Relaxed point defects in Zn2SnSiN4 (Pmn21)

Each is one defect in a periodic cell, named by the atoms that it adds and removes. Nearby atoms may have rearranged, and its site needn't be the most stable one. Unless it was free, the lattice is the bulk crystal's, which may come from another functional.

Fe in place of one Sn atom (FeN32Si8Sn7Zn16, charge -2, atomic moments summing to 3.7 μB), loosely relaxed in r2SCAN:
64
Lattice="6.3482 5.6235 -5.2562 6.3482 -5.6235 -5.2562 -6.3482 5.6235 -5.2562" pbc="T T T"
N 6.351 3.799 -14.018
N 4.589 6.651 -13.715
Zn 4.774 4.766 -13.154
Si 3.193 7.456 -13.148
N 3.169 1.81 -11.395
N 9.53 1.81 -11.396
N 3.149 7.445 -11.395
N 6.35 2.123 -11.075
N 1.43 4.62 -11.122
N 4.923 4.613 -11.102
Zn 4.807 6.58 -10.583
Zn 4.764 0.921 -10.516
Zn 7.935 0.921 -10.517
Sn 3.171 3.666 -10.514
Si 0.002 3.773 -10.502
Si 6.35 3.789 -10.51
Zn 1.582 6.541 -10.509
Si 0.003 9.416 -10.503
Zn 1.543 0.959 -10.443
Zn 11.157 0.959 -10.443
N 6.351 -1.798 -8.776
N 0.002 3.763 -8.801
N 6.351 3.814 -8.766
N 1.764 1.027 -8.459
N 4.617 1.008 -8.476
N 8.084 1.008 -8.477
N -1.744 6.605 -8.465
N 1.749 6.605 -8.465
N 4.592 6.622 -8.494
N 3.164 -2.131 -8.448
N 9.537 -2.131 -8.447
N 3.203 3.508 -8.447
Zn 1.58 -0.858 -7.897
Zn 4.749 -0.929 -7.9
Zn 7.952 -0.928 -7.9
Si 3.161 1.832 -7.891
Fe 0.003 1.952 -7.872
Sn 6.351 1.96 -7.883
Zn -1.54 4.616 -7.904
Zn 1.544 4.616 -7.904
Zn 4.752 4.708 -7.884
Si -3.17 7.451 -7.883
Si 3.174 7.451 -7.883
Sn 0.003 7.568 -7.889
N 3.203 1.822 -6.138
N 6.35 -3.494 -5.876
N 4.922 -1.003 -5.865
N 1.429 -1.011 -5.845
N 0.002 2.115 -5.818
N 6.35 2.128 -5.812
N -4.928 4.634 -5.842
N -1.422 4.621 -5.85
N 1.425 4.621 -5.85
N 4.933 4.633 -5.842
Sn 3.18 -1.958 -5.259
Zn 4.771 0.918 -5.252
Zn 1.545 0.956 -5.327
Sn -3.174 3.673 -5.26
Si 0.002 3.743 -5.278
Sn 3.177 3.673 -5.26
N 3.15 -2.116 -3.191
N 1.761 0.999 -3.238
Sn 0.002 1.957 -2.677
Zn 1.601 -0.915 -2.629

Fe in place of one Sn atom (FeN32Si8Sn7Zn16, atomic moments summing to 3.7 μB), loosely relaxed in r2SCAN:
64
Lattice="6.3482 5.6235 -5.2562 6.3482 -5.6235 -5.2562 -6.3482 5.6235 -5.2562" pbc="T T T"
N 6.351 3.814 -14.02
N 4.676 6.733 -13.687
Zn 4.789 4.755 -13.142
Si 3.189 7.485 -13.128
N 3.171 1.807 -11.391
N 9.53 1.807 -11.392
N 3.156 7.447 -11.387
N 6.35 2.123 -11.067
N 1.419 4.608 -11.085
N 4.928 4.624 -11.107
Zn 4.794 6.572 -10.573
Zn 1.553 0.949 -10.481
Zn 4.769 0.919 -10.516
Zn 7.931 0.919 -10.517
Zn 11.147 0.95 -10.48
Sn 3.186 3.666 -10.522
Si 6.35 3.791 -10.507
Zn 1.574 6.546 -10.513
Si 0.002 9.418 -10.508
N 6.35 -1.831 -8.8
N 0.002 3.625 -8.768
N 6.351 3.81 -8.762
N 4.583 0.996 -8.471
N 8.117 0.996 -8.471
N 3.193 3.517 -8.452
N -1.732 6.597 -8.465
N 1.737 6.596 -8.465
N 4.593 6.634 -8.508
N 3.146 -2.114 -8.436
N 9.555 -2.114 -8.436
N 1.676 1.11 -8.431
Zn 1.564 -0.868 -7.885
Zn 4.758 -0.941 -7.89
Zn 7.942 -0.94 -7.89
Fe 0.002 1.943 -7.903
Si 3.164 1.861 -7.871
Sn 6.351 1.953 -7.892
Zn -1.572 4.632 -7.895
Zn 1.577 4.631 -7.894
Zn 4.755 4.714 -7.886
Si -3.165 7.452 -7.881
Si 3.17 7.451 -7.881
Sn 0.003 7.582 -7.88
N 3.196 1.823 -6.13
N 6.35 -3.525 -5.87
N 1.425 -0.999 -5.851
N 0.002 2.115 -5.947
N -1.426 4.615 -5.858
N 1.43 4.614 -5.857
N 4.933 -1.016 -5.829
N 6.351 2.131 -5.822
N -4.922 4.64 -5.835
N 4.926 4.641 -5.835
Sn 3.166 -1.957 -5.266
Si 6.35 -1.892 -5.27
Zn 1.559 0.949 -5.316
Zn 4.779 0.923 -5.256
Sn -3.178 3.675 -5.253
Sn 3.182 3.675 -5.253
Si 0.002 3.759 -5.299
N 1.76 1.01 -3.252
N 3.161 -2.107 -3.196
Sn 0.002 1.939 -2.667
Zn 1.598 -0.91 -2.629

Fe in place of one Sn atom (FeN32Si8Sn7Zn16, charge +2, atomic moments summing to 1.9 μB), loosely relaxed in r2SCAN:
64
Lattice="6.3482 5.6235 -5.2562 6.3482 -5.6235 -5.2562 -6.3482 5.6235 -5.2562" pbc="T T T"
N 6.35 3.802 -14.024
N 4.774 6.758 -13.646
Zn 4.801 4.716 -13.138
Si 3.198 7.509 -13.108
N 3.158 1.8 -11.389
N 9.543 1.799 -11.388
N 3.181 7.452 -11.376
N 6.35 2.118 -11.06
N 1.411 4.601 -11.056
N 4.931 4.624 -11.111
Zn 4.757 6.535 -10.559
Zn 1.546 0.934 -10.514
Zn 4.762 0.938 -10.513
Zn 7.937 0.938 -10.512
Zn 11.155 0.934 -10.514
Sn 3.188 3.661 -10.529
Si 6.35 3.784 -10.506
Zn 1.571 6.547 -10.514
Si 0.002 9.408 -10.512
N 6.35 3.803 -8.759
N 0.003 3.566 -8.692
N 4.547 0.983 -8.464
N 8.154 0.984 -8.464
N 3.179 3.516 -8.46
N -1.735 6.601 -8.472
N 1.741 6.6 -8.471
N 4.603 6.638 -8.519
N 3.15 -2.107 -8.422
N 9.549 -2.107 -8.422
N 1.579 1.134 -8.39
Zn 1.55 -0.907 -7.882
Zn 4.76 -0.947 -7.882
Zn 7.938 -0.946 -7.882
Si 3.155 1.885 -7.852
Sn 6.35 1.941 -7.902
Fe 0.002 1.95 -7.911
Zn -1.616 4.668 -7.885
Zn 1.621 4.667 -7.885
Zn 4.762 4.71 -7.885
Si -3.166 7.452 -7.881
Si 3.171 7.452 -7.88
Sn 0.003 7.571 -7.874
N 3.172 1.828 -6.119
N 0.002 2.17 -6.137
N 6.351 -3.534 -5.863
N 1.421 -0.999 -5.854
N -1.441 4.634 -5.87
N 1.445 4.634 -5.87
N 4.942 -1.024 -5.8
N 6.351 2.121 -5.836
N -4.918 4.633 -5.833
N 4.923 4.634 -5.833
Sn 3.165 -1.962 -5.274
Si 6.351 -1.91 -5.268
Zn 1.596 0.912 -5.303
Zn 4.784 0.923 -5.258
Si 0.002 3.843 -5.329
Sn -3.176 3.685 -5.236
Sn 3.181 3.685 -5.237
N 0.002 3.776 -3.587
N 1.75 1.015 -3.263
N 3.174 -2.107 -3.204
Sn 0.002 1.943 -2.66
Zn 1.591 -0.914 -2.628

Fe in place of one Sn atom (FeN32Si8Sn7Zn16, charge +4, atomic moments summing to 1.9 μB), loosely relaxed in r2SCAN:
64
Lattice="6.3482 5.6235 -5.2562 6.3482 -5.6235 -5.2562 -6.3482 5.6235 -5.2562" pbc="T T T"
N 6.35 3.807 -14.023
N 4.791 6.77 -13.642
Zn 4.806 4.716 -13.134
Si 3.2 7.501 -13.109
N 3.156 1.795 -11.389
N 9.544 1.794 -11.388
N 3.185 7.448 -11.376
N 6.35 2.114 -11.064
N 1.411 4.599 -11.055
N 4.93 4.62 -11.109
Zn 1.538 0.917 -10.519
Zn 4.76 0.928 -10.505
Zn 7.94 0.926 -10.505
Zn 11.162 0.917 -10.519
Sn 3.184 3.671 -10.533
Si 6.351 3.794 -10.505
Zn 1.567 6.542 -10.513
Zn 4.747 6.522 -10.548
Si 0.002 9.411 -10.512
N 6.35 3.802 -8.757
N 0.002 3.558 -8.683
N 4.545 0.987 -8.467
N 8.156 0.987 -8.467
N 3.176 3.514 -8.458
N -1.737 6.599 -8.472
N 1.741 6.599 -8.472
N 4.602 6.636 -8.517
N 3.148 -2.105 -8.415
N 9.551 -2.105 -8.415
N 1.562 1.147 -8.386
Zn 1.546 -0.907 -7.878
Zn 4.759 -0.94 -7.881
Zn 7.94 -0.939 -7.88
Si 3.153 1.878 -7.853
Sn 6.35 1.932 -7.901
Fe 0.002 1.956 -7.911
Zn -1.624 4.679 -7.88
Zn 1.629 4.678 -7.88
Zn 4.765 4.715 -7.882
Si 3.17 7.448 -7.893
Sn 0.002 7.569 -7.893
N 0.001 2.177 -6.161
N 3.168 1.825 -6.119
N 6.35 -3.535 -5.868
N 1.423 -1.003 -5.853
N -1.445 4.637 -5.87
N 1.449 4.637 -5.87
N 4.942 -1.025 -5.799
N 6.351 2.119 -5.834
N -4.917 4.631 -5.834
N 4.921 4.631 -5.834
Sn 3.169 -1.952 -5.277
Si 6.35 -1.9 -5.269
Zn 1.607 0.899 -5.292
Zn 4.787 0.919 -5.258
Si 0.002 3.86 -5.328
Sn -3.176 3.688 -5.231
Sn 3.18 3.688 -5.231
N 0.002 3.785 -3.588
N 1.751 1.012 -3.261
N 3.178 -2.11 -3.202
Sn 0.002 1.947 -2.68
Zn 1.588 -0.908 -2.625
Si 3.182 1.825 -2.637

Fe in place of one Sn atom (FeN32Si8Sn7Zn16, charge -1, atomic moments summing to 4.6 μB), relaxed in r2SCAN:
64
Lattice="6.3482 5.6235 -5.2562 6.3482 -5.6235 -5.2562 -6.3482 5.6235 -5.2562" pbc="T T T"
N 6.351 3.801 -14.022
N 4.639 6.665 -13.703
Zn 4.774 4.746 -13.15
Si 3.204 7.459 -13.142
N 3.166 1.812 -11.396
N 9.534 1.811 -11.396
N 3.161 7.444 -11.394
N 6.35 2.124 -11.073
N 1.423 4.615 -11.099
N 4.926 4.621 -11.102
Zn 4.81 6.582 -10.581
Zn 1.553 0.948 -10.463
Zn 4.764 0.927 -10.515
Zn 7.935 0.927 -10.515
Zn 11.148 0.948 -10.462
Sn 3.178 3.668 -10.518
Si 0.002 3.761 -10.489
Si 6.35 3.789 -10.508
Zn 1.582 6.546 -10.513
Si 0.003 9.413 -10.508
N 6.35 -1.817 -8.786
N 0.002 3.717 -8.759
N 6.351 3.808 -8.764
N 4.596 0.999 -8.473
N 8.105 0.999 -8.473
N 3.191 3.505 -8.451
N -1.743 6.607 -8.468
N 1.748 6.606 -8.468
N 4.601 6.629 -8.502
N 3.163 -2.125 -8.446
N 9.537 -2.125 -8.447
N 1.714 1.041 -8.448
Zn 1.579 -0.878 -7.893
Zn 4.756 -0.935 -7.891
Zn 7.945 -0.935 -7.891
Si 3.149 1.836 -7.886
Fe 0.002 1.949 -7.892
Sn 6.35 1.951 -7.89
Zn -1.56 4.636 -7.897
Zn 1.564 4.636 -7.897
Zn 4.752 4.706 -7.889
Si -3.171 7.453 -7.885
Si 3.176 7.453 -7.884
Sn 0.002 7.573 -7.886
N 3.191 1.82 -6.138
N 6.35 -3.504 -5.853
N 0.002 2.144 -5.908
N 1.426 -1.002 -5.846
N 4.929 -1.008 -5.842
N 6.35 2.126 -5.819
N -4.923 4.632 -5.843
N -1.427 4.628 -5.849
N 1.431 4.628 -5.849
N 4.928 4.631 -5.843
Sn 3.174 -1.955 -5.262
Zn 4.77 0.923 -5.257
Zn 1.543 0.958 -5.325
Sn -3.173 3.673 -5.26
Sn 3.177 3.672 -5.261
Si 0.002 3.767 -5.285
N 3.161 -2.119 -3.195
N 1.752 1.006 -3.246
Sn 0.002 1.954 -2.651
Zn 1.601 -0.918 -2.634

Fe in place of one Sn atom (FeN32Si8Sn7Zn16, charge +1, atomic moments summing to 2.8 μB), relaxed in r2SCAN:
64
Lattice="6.3482 5.6235 -5.2562 6.3482 -5.6235 -5.2562 -6.3482 5.6235 -5.2562" pbc="T T T"
N 6.35 3.81 -14.021
N 4.704 6.754 -13.665
Zn 4.795 4.74 -13.142
Si 3.181 7.494 -13.124
N 3.163 1.803 -11.39
N 9.536 1.805 -11.392
N 3.166 7.45 -11.386
N 6.349 2.124 -11.065
N 1.41 4.599 -11.061
N 4.929 4.627 -11.11
Zn 4.772 6.557 -10.575
Zn 1.552 0.941 -10.487
Zn 4.767 0.929 -10.513
Zn 7.932 0.931 -10.513
Zn 11.143 0.939 -10.492
Sn 3.188 3.664 -10.523
Si 6.35 3.79 -10.507
Zn 1.571 6.547 -10.514
Si 0.004 9.414 -10.508
N 6.348 3.811 -8.763
N -0.004 3.593 -8.71
N 4.575 0.987 -8.466
N 8.121 0.988 -8.465
N 3.19 3.514 -8.456
N -1.734 6.599 -8.467
N 1.74 6.598 -8.468
N 4.602 6.64 -8.519
N 3.15 -2.11 -8.431
N 9.55 -2.108 -8.427
N 1.645 1.124 -8.39
Zn 1.561 -0.89 -7.885
Zn 4.762 -0.947 -7.888
Zn 7.937 -0.946 -7.884
Fe 0.001 1.929 -7.914
Si 3.171 1.87 -7.859
Sn 6.348 1.952 -7.897
Zn -1.602 4.649 -7.891
Zn 1.604 4.647 -7.891
Zn 4.759 4.713 -7.885
Si -3.166 7.453 -7.883
Si 3.17 7.454 -7.883
Sn 0.003 7.579 -7.879
N 3.195 1.827 -6.123
N 0.015 2.139 -6.067
N 6.349 -3.535 -5.856
N 1.422 -0.995 -5.855
N -1.434 4.626 -5.866
N 1.441 4.629 -5.865
N 4.94 -1.025 -5.812
N 6.354 2.129 -5.828
N -4.92 4.641 -5.833
N 4.925 4.64 -5.833
Sn 3.162 -1.957 -5.269
Si 6.347 -1.909 -5.255
Zn 1.584 0.936 -5.317
Zn 4.788 0.922 -5.256
Si 0.005 3.808 -5.328
Sn -3.178 3.68 -5.247
Sn 3.184 3.68 -5.243
N 0.002 3.769 -3.58
N 1.753 1.015 -3.262
N 3.158 -2.107 -3.201
Sn 0.004 1.938 -2.653
Zn 1.591 -0.91 -2.63

Fe in place of one Sn atom (FeN32Si8Sn7Zn16, charge +3, atomic moments summing to 1.1 μB), loosely relaxed in r2SCAN:
64
Lattice="6.3482 5.6235 -5.2562 6.3482 -5.6235 -5.2562 -6.3482 5.6235 -5.2562" pbc="T T T"
N 6.348 3.794 -14.013
N 4.789 6.757 -13.629
Zn 4.802 4.701 -13.124
Si 3.2 7.494 -13.097
N 3.152 1.783 -11.38
N 9.545 1.783 -11.379
N 3.185 7.437 -11.364
N 4.927 4.61 -11.098
N 6.349 2.106 -11.048
N 1.408 4.589 -11.046
Zn 1.538 0.914 -10.515
Zn 4.76 0.928 -10.502
Zn 7.938 0.927 -10.502
Zn 11.159 0.914 -10.515
Sn 3.181 3.648 -10.527
Si 6.349 3.773 -10.497
Zn 1.564 6.53 -10.503
Zn 4.749 6.51 -10.537
Si 0 9.398 -10.5
N 0.001 3.55 -8.675
N 6.348 3.791 -8.747
N 4.54 0.977 -8.455
N 8.158 0.978 -8.454
N 3.174 3.502 -8.452
N -1.738 6.591 -8.464
N 1.74 6.59 -8.464
N 4.603 6.625 -8.507
N 3.147 -2.117 -8.405
N 9.549 -2.116 -8.406
N 1.561 1.133 -8.373
Zn 4.756 -0.952 -7.874
Zn 7.941 -0.951 -7.874
Zn 1.547 -0.922 -7.868
Fe 0.001 1.945 -7.9
Sn 6.349 1.921 -7.896
Zn -1.627 4.669 -7.871
Zn 1.629 4.668 -7.871
Zn 4.76 4.703 -7.872
Si -3.168 7.441 -7.874
Si 3.17 7.44 -7.874
Sn 0.001 7.558 -7.868
Si 3.15 1.87 -7.842
N 3.165 1.814 -6.108
N 0 2.166 -6.147
N 6.349 -3.544 -5.854
N -1.446 4.625 -5.859
N 1.447 4.625 -5.86
N 1.422 -1.014 -5.841
N 4.941 -1.034 -5.79
N 6.349 2.108 -5.829
N -4.919 4.617 -5.823
N 4.92 4.618 -5.823
Sn 3.168 -1.975 -5.27
Si 6.348 -1.919 -5.261
Zn 1.601 0.887 -5.281
Si 0 3.85 -5.316
Zn 4.786 0.907 -5.247
Sn -3.176 3.676 -5.219
Sn 3.177 3.676 -5.22
N 0.001 3.774 -3.578
N 1.747 1.001 -3.251
N 3.177 -2.121 -3.195
Sn 0.001 1.938 -2.659
Zn 1.59 -0.921 -2.616
